Relaxed structures from a DFT study of S on Ti's site in free-standing monolayer TiS3

They can include metastable forms and reference structures, such as a clean host or a free molecule. Learned potentials proposed many of the starting structures, and made any amorphous part.

A slab (S145Ti47, charge +1, net moment 1 μB), relaxed in r2SCAN+rVV10:
192
Lattice="20.407 0 0 0 20.027 0 0 0 22" pbc="T T F"
S -0.002 1.463 8.043
S 3.436 1.471 8.047
S 10.203 1.487 8.047
S 16.969 1.472 8.047
S 3.415 3.508 8.048
S 10.203 3.521 8.045
S 16.992 3.509 8.049
S 0.002 16.489 8.021
S 10.206 16.488 8.048
S 6.787 18.524 8.048
S 10.206 18.521 8.032
S 13.625 18.524 8.048
S 6.81 1.483 8.056
S 13.595 1.483 8.056
S 0 3.494 8.104
S 6.802 3.518 8.053
S 13.604 3.518 8.052
S 0 6.479 8.089
S 3.392 6.474 8.093
S 6.797 6.488 8.069
S 10.204 6.491 8.065
S 13.61 6.489 8.069
S 17.015 6.475 8.092
S 0 8.512 8.097
S 3.389 8.507 8.08
S 6.795 8.522 8.071
S 10.204 8.525 8.065
S 13.613 8.522 8.07
S 17.019 8.508 8.08
S 0.003 11.485 8.06
S 3.41 11.482 8.071
S 6.806 11.488 8.07
S 10.206 11.489 8.069
S 13.606 11.488 8.071
S 17.002 11.483 8.07
S 0.003 13.518 8.09
S 3.397 13.515 8.073
S 6.799 13.521 8.068
S 10.206 13.521 8.064
S 13.612 13.521 8.067
S 17.015 13.517 8.074
S 3.407 16.5 8.075
S 6.804 16.491 8.057
S 13.607 16.491 8.058
S 17.005 16.502 8.075
S 0.002 18.518 8.127
S 3.369 18.531 8.094
S 17.043 18.533 8.095
Ti 1.76 2.462 9.528
Ti 8.51 2.502 9.547
Ti 11.896 2.502 9.547
Ti 18.646 2.464 9.528
Ti 8.506 17.511 9.54
Ti 11.906 17.511 9.541
Ti 5.125 2.497 9.563
Ti 15.281 2.498 9.563
Ti 1.698 7.496 9.591
Ti 5.102 7.5 9.574
Ti 8.503 7.506 9.564
Ti 11.905 7.507 9.564
Ti 15.306 7.501 9.574
Ti 18.709 7.497 9.59
Ti 1.704 12.491 9.572
Ti 5.104 12.504 9.57
Ti 8.505 12.508 9.565
Ti 11.907 12.508 9.565
Ti 15.308 12.505 9.57
Ti 18.708 12.491 9.572
Ti 1.674 17.473 9.602
Ti 5.101 17.511 9.564
Ti 15.31 17.511 9.565
Ti 18.738 17.473 9.603
S 8.517 20.021 10.427
S 11.891 20.021 10.427
S 1.748 0.021 10.472
S 18.662 0.022 10.474
S 1.678 4.965 10.505
S 5.099 4.999 10.466
S 8.503 5.005 10.455
S 11.903 5.005 10.454
S 15.307 4.999 10.466
S 18.728 4.966 10.504
S 1.702 9.993 10.478
S 5.101 10.001 10.472
S 8.503 10.005 10.467
S 11.906 10.005 10.467
S 15.309 10.002 10.472
S 18.708 9.993 10.478
S 1.712 14.988 10.466
S 5.105 15.009 10.466
S 8.505 15.01 10.457
S 11.907 15.01 10.457
S 15.307 15.009 10.466
S 18.7 14.989 10.466
S 5.125 20.021 10.456
S 15.284 20.022 10.456
S 0 2.509 11.281
S 3.417 2.499 11.334
S 6.813 2.503 11.323
S 10.203 2.506 11.315
S 13.594 2.504 11.324
S 16.99 2.501 11.335
S 3.403 7.491 11.347
S 6.804 7.5 11.335
S 10.204 7.504 11.33
S 13.604 7.5 11.335
S 17.005 7.492 11.347
S 0.002 12.495 11.338
S 3.404 12.503 11.338
S 6.806 12.507 11.333
S 10.206 12.509 11.331
S 13.606 12.507 11.333
S 17.008 12.503 11.338
S 0.002 17.421 11.321
S 3.412 17.512 11.343
S 6.815 17.516 11.314
S 10.205 17.517 11.307
S 13.595 17.517 11.315
S 16.998 17.513 11.343
S 0 7.502 11.366
S -0.001 0.478 12.031
Ti 6.832 0.013 12.201
Ti 10.203 0.013 12.198
Ti 13.575 0.013 12.201
Ti 3.413 4.992 12.244
Ti 6.811 4.997 12.228
Ti 10.203 5.001 12.222
Ti 13.595 4.998 12.228
Ti 16.993 4.993 12.244
Ti 0.002 10.011 12.249
Ti 3.404 10.006 12.242
Ti 6.805 10.006 12.236
Ti 10.205 10.008 12.233
Ti 13.605 10.006 12.236
Ti 17.006 10.006 12.242
Ti 0.003 15.003 12.229
Ti 3.401 15.016 12.24
Ti 6.805 15.018 12.227
Ti 10.206 15.02 12.222
Ti 13.608 15.018 12.227
Ti 17.011 15.017 12.24
Ti -0.001 5.068 12.304
Ti 3.463 19.994 12.279
Ti 16.943 19.995 12.28
S 1.676 0.971 13.636
S 18.734 0.971 13.635
S 8.507 1.013 13.724
S 11.9 1.014 13.724
S 5.113 3.966 13.721
S 8.508 3.981 13.723
S 11.899 3.982 13.723
S 15.293 3.966 13.72
S 5.113 6 13.743
S 8.506 6.015 13.724
S 11.899 6.015 13.724
S 15.293 6 13.745
S 5.107 8.984 13.732
S 8.507 8.991 13.733
S 11.904 8.991 13.733
S 15.303 8.983 13.73
S 1.704 11.038 13.73
S 5.105 11.017 13.742
S 8.505 11.024 13.732
S 11.905 11.025 13.732
S 15.305 11.017 13.743
S 18.706 11.039 13.729
S 5.118 13.992 13.72
S 8.511 14.002 13.72
S 11.902 14.003 13.72
S 15.295 13.992 13.719
S 5.094 16.025 13.743
S 8.503 16.036 13.726
S 11.909 16.036 13.726
S 15.318 16.025 13.744
S 1.685 16.061 13.703
S 18.726 16.061 13.704
S 5.272 18.987 13.712
S 8.547 19.009 13.684
S 11.861 19.01 13.684
S 15.135 18.987 13.711
S 5.109 0.982 13.785
S 15.297 0.982 13.787
S 1.703 4.001 13.777
S 18.703 4.002 13.777
S 1.729 6.036 13.761
S 18.676 6.037 13.761
S 1.705 9.006 13.756
S 18.705 9.006 13.757
S 1.717 14.024 13.756
S 18.696 14.023 13.756
S 2.053 19.059 13.979
S 18.356 19.059 13.978

A slab (S145Ti47, charge +2, net moment 2 μB), relaxed in HSE06:
192
Lattice="20.373 0 0 0 20.0266 0 0 0 22" pbc="T T F"
S 10.186 1.499 8.043
S 0 18.498 8.024
S 10.186 18.511 8.047
S 0 1.547 8.075
S 3.375 1.492 8.105
S 6.773 1.495 8.066
S 13.6 1.495 8.066
S 16.998 1.492 8.105
S 3.395 3.515 8.078
S 6.782 3.519 8.071
S 10.187 3.523 8.055
S 13.591 3.519 8.071
S 16.979 3.515 8.078
S 0 3.567 8.078
S 0 6.51 8.086
S 3.392 6.497 8.091
S 6.788 6.497 8.08
S 10.187 6.498 8.077
S 13.585 6.497 8.08
S 16.981 6.497 8.091
S 0 8.531 8.091
S 3.398 8.519 8.083
S 6.791 8.52 8.083
S 10.187 8.52 8.08
S 13.582 8.52 8.083
S 16.975 8.519 8.083
S 0 11.481 8.101
S 3.389 11.494 8.092
S 6.786 11.491 8.085
S 10.186 11.489 8.081
S 13.587 11.491 8.085
S 16.984 11.494 8.092
S 0 13.502 8.117
S 3.38 13.516 8.11
S 6.783 13.514 8.083
S 10.187 13.512 8.077
S 13.59 13.514 8.083
S 16.993 13.516 8.11
S 0 16.479 8.092
S 3.402 16.488 8.068
S 6.78 16.495 8.067
S 10.186 16.487 8.054
S 13.593 16.495 8.066
S 16.971 16.488 8.067
S 3.419 18.513 8.052
S 6.788 18.519 8.071
S 13.585 18.519 8.071
S 16.954 18.513 8.052
Ti 8.494 2.507 9.535
Ti 11.879 2.507 9.535
Ti 1.739 17.496 9.52
Ti 8.498 17.502 9.538
Ti 11.875 17.502 9.538
Ti 18.634 17.496 9.519
Ti 5.103 2.511 9.57
Ti 15.27 2.511 9.57
Ti 1.688 2.57 9.58
Ti 18.685 2.57 9.58
Ti 1.702 7.517 9.57
Ti 5.099 7.508 9.569
Ti 8.491 7.507 9.563
Ti 11.882 7.507 9.563
Ti 15.274 7.508 9.569
Ti 18.671 7.517 9.57
Ti 1.699 12.482 9.587
Ti 5.098 12.502 9.574
Ti 8.491 12.502 9.563
Ti 11.883 12.502 9.563
Ti 15.275 12.502 9.573
Ti 18.674 12.482 9.587
Ti 5.117 17.503 9.57
Ti 15.257 17.503 9.57
S 1.701 20.013 10.388
S 8.494 20.017 10.408
S 11.879 20.017 10.408
S 18.672 20.013 10.388
S 1.7 5.01 10.474
S 5.093 4.997 10.466
S 8.488 4.999 10.453
S 11.885 4.999 10.453
S 15.28 4.997 10.466
S 18.673 5.01 10.474
S 1.699 10.001 10.481
S 5.092 10.007 10.473
S 8.488 10.007 10.466
S 11.885 10.007 10.466
S 15.281 10.007 10.473
S 18.674 10.001 10.481
S 1.66 15.044 10.51
S 5.087 15.018 10.466
S 8.487 15.012 10.452
S 11.886 15.012 10.451
S 15.286 15.018 10.466
S 18.713 15.044 10.51
S 5.058 20.017 10.455
S 15.315 20.017 10.455
S 0 2.515 11.314
S 3.401 2.492 11.342
S 6.804 2.489 11.31
S 10.187 2.493 11.297
S 13.569 2.489 11.31
S 16.972 2.492 11.342
S 0 7.506 11.333
S 3.398 7.501 11.332
S 6.793 7.501 11.327
S 10.187 7.501 11.323
S 13.58 7.501 11.327
S 16.976 7.501 11.331
S 3.394 12.515 11.337
S 6.792 12.514 11.329
S 10.187 12.512 11.324
S 13.581 12.514 11.329
S 16.979 12.515 11.337
S 3.391 17.522 11.333
S 6.802 17.519 11.313
S 10.187 17.516 11.301
S 13.571 17.519 11.312
S 16.982 17.522 11.333
S 0 17.632 11.268
S 0 12.463 11.361
S 0 19.799 11.566
Ti 0 5.043 12.232
Ti 3.404 5.009 12.234
Ti 6.799 5.003 12.219
Ti 10.187 5.001 12.212
Ti 13.574 5.003 12.219
Ti 16.969 5.009 12.234
Ti 0 9.98 12.249
Ti 3.403 9.996 12.238
Ti 6.796 10.004 12.23
Ti 10.187 10.006 12.226
Ti 13.577 10.004 12.23
Ti 16.971 9.996 12.237
Ti 3.41 14.999 12.235
Ti 6.803 15.013 12.219
Ti 10.187 15.013 12.212
Ti 13.57 15.013 12.219
Ti 16.963 14.999 12.235
Ti 6.849 20.021 12.177
Ti 10.187 20.021 12.175
Ti 13.524 20.021 12.177
Ti 3.51 0.001 12.311
Ti 16.863 0.001 12.31
Ti 0 14.82 12.29
S 5.218 1.003 13.738
S 8.514 1.006 13.669
S 11.859 1.006 13.669
S 15.155 1.003 13.738
S 1.68 3.989 13.689
S 5.09 3.989 13.708
S 8.49 3.988 13.701
S 11.883 3.988 13.701
S 15.283 3.989 13.708
S 18.693 3.989 13.689
S 1.712 6.011 13.734
S 5.107 6.011 13.712
S 8.495 6.01 13.7
S 11.878 6.01 13.7
S 15.266 6.012 13.711
S 18.662 6.011 13.734
S 1.707 8.976 13.726
S 5.102 8.99 13.717
S 8.492 8.994 13.711
S 11.881 8.994 13.711
S 15.271 8.991 13.717
S 18.666 8.976 13.726
S 1.696 10.998 13.724
S 5.093 11.013 13.717
S 8.489 11.016 13.713
S 11.884 11.016 13.713
S 15.28 11.013 13.717
S 18.677 10.998 13.724
S 5.122 13.999 13.708
S 8.498 14.002 13.697
S 11.876 14.002 13.697
S 15.251 13.999 13.708
S 1.649 15.982 13.698
S 5.077 16.022 13.71
S 8.487 16.025 13.705
S 11.886 16.025 13.705
S 15.296 16.022 13.71
S 18.724 15.982 13.698
S 5.207 19.01 13.735
S 8.513 19.009 13.671
S 11.86 19.009 13.671
S 15.166 19.01 13.735
S 1.761 13.962 13.776
S 18.612 13.962 13.776
S 1.978 19.051 13.907
S 18.395 19.051 13.906
S 2.041 0.982 13.976
S 18.332 0.982 13.976

A slab (S145Ti47, charge +2), relaxed in HSE06:
192
Lattice="20.373 0 0 0 20.0266 0 0 0 22" pbc="T T F"
S 16.947 18.528 7.939
S 6.757 1.497 8.01
S 10.175 1.514 7.974
S 13.577 1.514 7.964
S 17.007 1.523 7.987
S 3.39 3.488 8.026
S 6.772 3.52 8.024
S 10.167 3.537 7.999
S 13.562 3.538 7.989
S 16.963 3.546 7.989
S 20.371 3.567 7.974
S 3.388 6.493 8.038
S 6.782 6.496 8.024
S 10.182 6.5 8.019
S 13.581 6.507 8.02
S 16.975 6.518 8.017
S 20.37 6.512 8.033
S 3.399 8.516 8.02
S 6.786 8.519 8.03
S 10.179 8.522 8.025
S 13.573 8.528 8.025
S 16.964 8.54 8.03
S 20.368 8.533 8.021
S 3.387 11.493 8.041
S 6.784 11.486 8.028
S 10.187 11.479 8.026
S 13.593 11.489 8.028
S 16.991 11.507 8.033
S 6.787 13.509 8.03
S 10.188 13.501 8.015
S 13.592 13.511 8.021
S 3.385 16.488 8.021
S 6.761 16.487 8.009
S 10.158 16.458 7.984
S 13.571 16.476 7.969
S 16.962 16.501 7.973
S 20.357 16.501 8.048
S 0.046 18.52 7.992
S 3.419 18.514 8.029
S 6.778 18.511 8.021
S 10.159 18.481 7.96
S 13.553 18.5 7.954
S 0.012 1.547 8.057
S 3.338 1.466 8.111
S 0.003 11.49 8.051
S 0.008 13.512 8.059
S 3.389 13.515 8.055
S 16.999 13.529 8.056
Ti 15.276 2.519 9.446
Ti 11.856 17.473 9.443
Ti 15.249 17.511 9.444
Ti 18.615 17.565 9.429
Ti 5.085 2.508 9.525
Ti 8.474 2.511 9.48
Ti 11.869 2.518 9.46
Ti 18.686 2.575 9.489
Ti 1.697 7.523 9.51
Ti 5.091 7.506 9.515
Ti 8.483 7.506 9.507
Ti 11.878 7.511 9.504
Ti 15.272 7.517 9.508
Ti 18.666 7.525 9.507
Ti 1.702 12.49 9.537
Ti 5.098 12.496 9.521
Ti 8.489 12.495 9.506
Ti 11.885 12.498 9.502
Ti 15.281 12.509 9.513
Ti 18.681 12.496 9.534
Ti 1.743 17.476 9.493
Ti 5.11 17.492 9.523
Ti 8.48 17.485 9.479
Ti 1.647 2.606 9.563
S 15.234 0.016 10.307
S 8.495 20.011 10.348
S 11.797 19.998 10.258
S 18.659 19.996 10.312
S 1.702 5.031 10.406
S 5.086 4.995 10.414
S 8.479 4.998 10.399
S 11.877 4.995 10.392
S 15.267 5 10.394
S 18.651 5.032 10.391
S 1.697 10.008 10.424
S 5.091 10.004 10.418
S 8.486 10.005 10.412
S 11.884 10.009 10.411
S 15.28 10.016 10.417
S 18.672 10.014 10.424
S 5.092 15.007 10.417
S 8.486 15.006 10.394
S 11.886 15.012 10.383
S 15.289 15.031 10.392
S 1.695 19.978 10.443
S 5.094 20.01 10.412
S 1.678 15.029 10.459
S 18.719 15.069 10.454
S 10.189 2.489 11.234
S 13.593 2.47 11.238
S 16.959 2.483 11.232
S 10.186 17.51 11.228
S 13.576 17.528 11.212
S 16.95 17.55 11.219
S 20.311 17.529 11.232
S 3.396 2.497 11.298
S 6.805 2.487 11.262
S 20.34 2.596 11.253
S 3.391 7.504 11.276
S 6.789 7.5 11.272
S 10.183 7.5 11.266
S 13.575 7.503 11.268
S 16.969 7.508 11.272
S 20.366 7.511 11.27
S 0 12.486 11.307
S 3.4 12.509 11.287
S 6.795 12.508 11.275
S 10.189 12.512 11.264
S 13.583 12.522 11.268
S 16.98 12.531 11.281
S 3.398 17.499 11.293
S 6.801 17.511 11.266
S 0.185 19.562 11.818
Ti 13.406 0.003 11.908
Ti 16.939 0.013 11.999
Ti 10.155 0.006 12.099
Ti 10.188 15.009 12.149
Ti 13.575 15.017 12.15
Ti 6.838 20.011 12.136
Ti 3.388 5.001 12.184
Ti 6.783 5.004 12.168
Ti 10.175 5.006 12.154
Ti 13.566 5.013 12.154
Ti 16.967 5.012 12.156
Ti 20.363 5.013 12.151
Ti -0.001 9.982 12.19
Ti 3.398 9.991 12.184
Ti 6.792 10.001 12.176
Ti 10.184 10.006 12.171
Ti 13.577 10.01 12.174
Ti 16.971 10.001 12.181
Ti 0.01 14.867 12.248
Ti 3.416 14.992 12.192
Ti 6.805 15.003 12.168
Ti 16.966 15.014 12.168
Ti 3.526 0.017 12.268
S 1.683 19.035 13.506
S 11.867 19.016 13.533
S 8.592 1.004 13.626
S 12.029 1.004 13.571
S 1.663 3.955 13.616
S 8.477 3.987 13.642
S 11.865 3.988 13.635
S 15.256 3.982 13.622
S 18.665 3.962 13.604
S 5.099 6.019 13.65
S 8.492 6.009 13.648
S 11.879 6.011 13.641
S 8.505 13.997 13.642
S 11.882 14.006 13.629
S 15.254 14.024 13.643
S 8.501 16.02 13.646
S 11.895 16.029 13.638
S 15.295 16.048 13.637
S 8.504 19.007 13.613
S 15.177 19.141 13.581
S 5.299 1.019 13.664
S 5.076 3.996 13.669
S 1.695 5.98 13.678
S 15.272 6.005 13.65
S 18.659 5.985 13.669
S 1.699 8.96 13.655
S 5.098 8.991 13.67
S 8.492 8.991 13.655
S 11.881 8.996 13.654
S 15.269 8.997 13.661
S 18.664 8.973 13.661
S 1.696 10.982 13.683
S 5.093 11.014 13.657
S 8.488 11.014 13.659
S 11.882 11.019 13.657
S 15.279 11.019 13.66
S 18.675 10.996 13.672
S 1.747 13.939 13.7
S 5.12 14 13.673
S 18.618 13.975 13.707
S 1.686 15.963 13.702
S 5.103 16.023 13.65
S 18.705 15.996 13.66
S 5.145 19.028 13.731
S 18.204 19.048 13.807
S 2.084 0.91 13.952
S 15.598 1.015 14.043
S 17.87 0.946 14.061

A slab (S145Ti47, charge +2), relaxed in HSE06:
192
Lattice="20.373 0 0 0 20.0266 0 0 0 22" pbc="T T F"
S 10.187 1.499 8.043
S 0 18.496 8.02
S 10.186 18.512 8.048
S 0 1.548 8.068
S 3.376 1.493 8.101
S 6.773 1.495 8.065
S 13.6 1.495 8.065
S 16.997 1.492 8.101
S 3.398 3.516 8.073
S 6.784 3.518 8.069
S 10.187 3.523 8.055
S 13.59 3.518 8.07
S 16.975 3.515 8.073
S 0 3.568 8.068
S 0 6.509 8.082
S 3.393 6.498 8.087
S 6.788 6.498 8.078
S 10.186 6.498 8.075
S 13.584 6.498 8.078
S 16.98 6.498 8.087
S 0 8.53 8.087
S 3.399 8.52 8.08
S 6.791 8.52 8.081
S 10.187 8.52 8.079
S 13.582 8.52 8.081
S 16.974 8.52 8.081
S 0 11.479 8.098
S 3.389 11.494 8.089
S 6.786 11.492 8.083
S 10.186 11.49 8.08
S 13.587 11.492 8.083
S 16.984 11.494 8.089
S 0 13.501 8.115
S 3.381 13.516 8.108
S 6.784 13.515 8.082
S 10.186 13.513 8.076
S 13.589 13.515 8.082
S 16.992 13.516 8.108
S 0 16.477 8.09
S 3.402 16.487 8.067
S 6.78 16.496 8.066
S 10.187 16.488 8.054
S 13.593 16.496 8.066
S 16.971 16.487 8.067
S 3.418 18.513 8.052
S 6.787 18.52 8.072
S 13.586 18.52 8.072
S 16.955 18.512 8.052
Ti 8.494 2.507 9.535
Ti 11.879 2.507 9.535
Ti 1.738 17.495 9.518
Ti 8.498 17.503 9.538
Ti 11.875 17.503 9.538
Ti 18.635 17.495 9.518
Ti 5.103 2.512 9.568
Ti 15.27 2.512 9.568
Ti 1.689 2.573 9.572
Ti 18.685 2.573 9.572
Ti 1.702 7.516 9.566
Ti 5.099 7.508 9.566
Ti 8.491 7.507 9.561
Ti 11.882 7.507 9.561
Ti 15.274 7.508 9.566
Ti 18.671 7.516 9.566
Ti 1.699 12.481 9.585
Ti 5.099 12.502 9.572
Ti 8.49 12.503 9.562
Ti 11.882 12.503 9.562
Ti 15.274 12.501 9.572
Ti 18.674 12.481 9.585
Ti 5.116 17.503 9.57
Ti 15.257 17.503 9.57
S 1.701 20.016 10.381
S 8.493 20.017 10.409
S 11.88 20.017 10.409
S 18.672 20.016 10.381
S 1.701 5.012 10.467
S 5.094 4.998 10.463
S 8.489 4.999 10.451
S 11.885 4.999 10.451
S 15.279 4.997 10.463
S 18.672 5.012 10.467
S 1.699 10 10.478
S 5.093 10.007 10.47
S 8.488 10.008 10.465
S 11.885 10.008 10.465
S 15.28 10.007 10.47
S 18.673 10 10.478
S 1.661 15.043 10.508
S 5.087 15.018 10.465
S 8.487 15.013 10.451
S 11.886 15.013 10.451
S 15.285 15.018 10.465
S 18.712 15.043 10.508
S 5.056 20.017 10.455
S 15.317 20.017 10.455
S 0 2.517 11.303
S 3.4 2.493 11.338
S 6.803 2.489 11.309
S 10.187 2.493 11.297
S 13.57 2.489 11.309
S 16.973 2.493 11.339
S 0 7.505 11.329
S 3.397 7.501 11.328
S 6.793 7.501 11.325
S 10.186 7.502 11.322
S 13.58 7.501 11.325
S 16.976 7.501 11.328
S 3.394 12.514 11.335
S 6.792 12.514 11.328
S 10.186 12.513 11.323
S 13.581 12.514 11.327
S 16.979 12.514 11.335
S 3.389 17.522 11.332
S 6.801 17.52 11.313
S 10.187 17.517 11.301
S 13.572 17.52 11.313
S 16.984 17.522 11.332
S 0 17.635 11.266
S 0 12.461 11.358
S 0 19.805 11.558
Ti 0 5.04 12.226
Ti 3.403 5.008 12.23
Ti 6.799 5.003 12.217
Ti 10.187 5.002 12.211
Ti 13.574 5.003 12.218
Ti 16.969 5.008 12.23
Ti 0 9.977 12.246
Ti 3.402 9.994 12.235
Ti 6.796 10.005 12.228
Ti 10.186 10.007 12.225
Ti 13.577 10.005 12.228
Ti 16.97 9.994 12.235
Ti 3.41 14.999 12.234
Ti 6.803 15.013 12.219
Ti 10.187 15.014 12.212
Ti 13.57 15.013 12.219
Ti 16.963 14.998 12.234
Ti 6.847 20.022 12.176
Ti 10.187 20.022 12.175
Ti 13.527 20.022 12.176
Ti 3.504 0.002 12.309
Ti 16.87 0.002 12.309
Ti 0 14.816 12.285
S 5.212 1.003 13.74
S 8.513 1.007 13.669
S 11.861 1.006 13.67
S 15.161 1.002 13.739
S 1.679 3.985 13.681
S 5.09 3.989 13.704
S 8.49 3.988 13.7
S 11.883 3.988 13.7
S 15.283 3.989 13.704
S 18.694 3.984 13.681
S 1.711 6.006 13.731
S 5.106 6.011 13.709
S 8.494 6.011 13.698
S 11.879 6.011 13.698
S 15.267 6.011 13.709
S 18.663 6.006 13.732
S 1.706 8.973 13.722
S 5.102 8.99 13.715
S 8.492 8.994 13.709
S 11.881 8.994 13.709
S 15.271 8.99 13.715
S 18.666 8.973 13.721
S 1.696 10.995 13.722
S 5.092 11.012 13.715
S 8.489 11.017 13.712
S 11.884 11.017 13.712
S 15.281 11.012 13.715
S 18.677 10.995 13.722
S 5.122 13.999 13.707
S 8.498 14.003 13.696
S 11.875 14.003 13.696
S 15.251 13.999 13.707
S 1.647 15.979 13.695
S 5.075 16.022 13.71
S 8.486 16.026 13.704
S 11.886 16.026 13.704
S 15.297 16.021 13.71
S 18.725 15.979 13.695
S 5.203 19.01 13.732
S 8.511 19.01 13.671
S 11.862 19.01 13.671
S 15.171 19.01 13.732
S 1.762 13.959 13.772
S 18.612 13.959 13.772
S 1.978 19.046 13.914
S 18.397 19.046 13.913
S 2.03 0.978 13.979
S 18.343 0.978 13.98

A slab (S145Ti47), relaxed in HSE06:
192
Lattice="20.373 0 0 0 20.0266 0 0 0 22" pbc="T T F"
S 0 16.477 8.009
S 10.187 18.514 8.046
S 0 1.463 8.06
S 3.426 1.468 8.077
S 6.796 1.487 8.073
S 10.187 1.49 8.063
S 13.578 1.487 8.074
S 16.947 1.467 8.078
S 0 3.485 8.142
S 3.401 3.496 8.07
S 6.788 3.513 8.071
S 10.187 3.516 8.06
S 13.586 3.512 8.071
S 16.972 3.496 8.071
S 0 6.482 8.112
S 3.383 6.472 8.117
S 6.785 6.49 8.085
S 10.187 6.493 8.081
S 13.588 6.49 8.085
S 16.99 6.471 8.118
S 0 8.507 8.118
S 3.381 8.497 8.095
S 6.782 8.515 8.088
S 10.187 8.517 8.081
S 13.591 8.515 8.088
S 16.992 8.496 8.095
S 0 11.484 8.069
S 3.404 11.477 8.084
S 6.793 11.489 8.081
S 10.187 11.489 8.082
S 13.58 11.489 8.082
S 16.969 11.477 8.085
S 0 13.508 8.097
S 3.392 13.502 8.078
S 6.787 13.514 8.08
S 10.187 13.514 8.076
S 13.586 13.514 8.081
S 16.981 13.502 8.078
S 3.41 16.492 8.08
S 6.793 16.493 8.07
S 10.187 16.489 8.062
S 13.58 16.493 8.07
S 16.962 16.491 8.08
S 0 18.497 8.144
S 3.355 18.516 8.103
S 6.773 18.518 8.063
S 13.601 18.518 8.063
S 17.018 18.515 8.103
Ti 1.753 2.451 9.548
Ti 18.621 2.451 9.548
Ti 8.489 17.508 9.543
Ti 11.884 17.508 9.543
Ti 5.113 2.496 9.571
Ti 8.495 2.501 9.55
Ti 11.879 2.501 9.551
Ti 15.26 2.496 9.572
Ti 1.695 7.498 9.6
Ti 5.093 7.498 9.579
Ti 8.488 7.504 9.568
Ti 11.885 7.504 9.568
Ti 15.28 7.498 9.58
Ti 18.678 7.498 9.6
Ti 1.701 12.489 9.567
Ti 5.093 12.501 9.569
Ti 8.489 12.505 9.565
Ti 11.884 12.505 9.566
Ti 15.28 12.501 9.57
Ti 18.672 12.489 9.568
Ti 1.671 17.438 9.591
Ti 18.702 17.439 9.592
Ti 5.088 17.506 9.564
Ti 15.284 17.506 9.565
S 1.711 14.974 10.449
S 18.661 14.974 10.449
S 8.502 20.022 10.425
S 11.871 20.022 10.426
S 1.728 0.033 10.483
S 18.645 0.033 10.483
S 1.668 4.962 10.52
S 5.089 5 10.469
S 8.489 5.004 10.454
S 11.885 5.004 10.454
S 15.284 5 10.469
S 18.705 4.962 10.52
S 1.697 9.991 10.477
S 5.091 9.998 10.47
S 8.488 10.001 10.464
S 11.885 10.001 10.465
S 15.282 9.998 10.471
S 18.676 9.991 10.477
S 5.095 15.005 10.459
S 8.489 15.005 10.453
S 11.884 15.005 10.453
S 15.278 15.005 10.459
S 5.111 20.024 10.457
S 15.262 20.023 10.457
S 0.001 2.473 11.298
S 3.415 2.504 11.336
S 6.802 2.504 11.317
S 10.187 2.506 11.307
S 13.571 2.504 11.318
S 16.959 2.504 11.336
S 3.397 7.492 11.342
S 6.793 7.498 11.329
S 10.186 7.501 11.323
S 13.58 7.498 11.33
S 16.976 7.492 11.343
S 0 12.492 11.323
S 3.396 12.498 11.326
S 6.792 12.503 11.323
S 10.186 12.505 11.321
S 13.581 12.503 11.323
S 16.977 12.498 11.327
S 0 17.397 11.293
S 3.4 17.507 11.327
S 6.801 17.511 11.304
S 10.186 17.512 11.297
S 13.572 17.511 11.305
S 16.973 17.507 11.328
S 0 7.509 11.365
S 0 0.467 12.019
Ti 6.82 0.01 12.188
Ti 10.186 0.009 12.185
Ti 13.553 0.009 12.189
Ti 3.408 4.995 12.239
Ti 6.8 4.997 12.217
Ti 10.186 4.999 12.21
Ti 13.573 4.996 12.217
Ti 16.965 4.995 12.24
Ti 0 10.022 12.238
Ti 3.398 10.012 12.23
Ti 6.792 10.005 12.223
Ti 10.186 10.005 12.22
Ti 13.58 10.005 12.223
Ti 16.975 10.012 12.23
Ti 0 15.01 12.2
Ti 3.392 15.018 12.22
Ti 6.789 15.015 12.212
Ti 10.186 15.015 12.208
Ti 13.583 15.015 12.212
Ti 16.981 15.018 12.221
Ti 0 5.099 12.311
Ti 3.453 20.003 12.276
Ti 16.921 20.003 12.277
S 1.664 0.99 13.597
S 18.709 0.99 13.598
S 8.495 1.006 13.697
S 11.878 1.006 13.698
S 5.104 3.971 13.699
S 8.493 3.983 13.7
S 11.879 3.983 13.7
S 15.269 3.971 13.699
S 5.111 5.996 13.724
S 8.494 6.009 13.701
S 11.878 6.009 13.701
S 15.262 5.996 13.725
S 1.738 6.052 13.747
S 18.635 6.052 13.747
S 1.699 9.022 13.736
S 5.095 8.99 13.706
S 8.49 8.994 13.709
S 11.883 8.994 13.709
S 15.278 8.99 13.707
S 18.674 9.022 13.736
S 1.702 11.047 13.703
S 5.098 11.015 13.719
S 8.491 11.019 13.706
S 11.882 11.019 13.706
S 15.275 11.015 13.719
S 18.671 11.047 13.704
S 1.707 14.038 13.725
S 5.102 13.995 13.69
S 8.492 14.003 13.695
S 11.881 14.003 13.695
S 15.271 13.995 13.69
S 18.666 14.038 13.725
S 5.085 16.02 13.714
S 8.487 16.028 13.698
S 11.885 16.028 13.698
S 15.288 16.019 13.714
S 1.681 16.067 13.66
S 18.692 16.067 13.66
S 5.259 18.987 13.68
S 8.53 19.009 13.658
S 11.843 19.009 13.659
S 15.114 18.987 13.681
S 5.109 0.974 13.766
S 15.264 0.974 13.767
S 1.695 4.025 13.77
S 18.679 4.025 13.77
S 2.071 19.095 13.99
S 18.301 19.095 13.991
